Relaxed point defects in CaTi2Nb4N10 (P21/m)

Each is one defect in a periodic cell, named by the atoms that it adds and removes. Nearby atoms may have rearranged, and its site needn't be the most stable one. Unless it was free, the lattice is the bulk crystal's, which may come from another functional.

One interstitial He atom (Ca2HeN20Nb8Ti4), relaxed in r2SCAN with the lattice free:
35
Lattice="-1.5017 0 5.0514 7.562 0 -5.0357 15.124 13.4993 -10.0714" pbc="T T T"
N 18.221 10.13 -12.063
N 19.695 12.817 -11.31
He 16.696 10.13 -10.17
Ti 18.044 13.475 -10.104
Ti 15.009 6.722 -9.947
N 15.113 8.484 -8.934
N 15.113 11.776 -8.934
N 18.235 11.818 -8.912
N 13.685 6.093 -8.679
Nb 16.659 11.888 -7.714
Nb 13.637 8.305 -7.567
Nb 13.637 11.955 -7.567
Nb 12.166 5.128 -7.321
N 13.605 10.13 -6.994
N 12.133 7.443 -6.274
N 15.209 12.851 -6.325
N 10.609 5.031 -6.086
Ti 10.482 6.785 -5.068
Ca 12.097 10.13 -5.117
Ti 7.447 0.039 -4.912
Ca 9.136 3.38 -4.838
N 10.673 8.442 -3.876
N 9.098 6.062 -3.708
N 6.123 0.668 -3.643
N 4.586 3.38 -3.025
N 7.65 3.38 -2.98
Nb 9.097 8.372 -2.678
Nb 7.615 1.573 -2.368
Nb 7.615 5.188 -2.368
Nb 4.604 1.633 -2.285
N 7.647 7.409 -1.289
N 3.047 1.73 -1.05
N 6.116 1.74 -1.044
N 6.116 5.021 -1.044
N 1.536 0.698 1.328
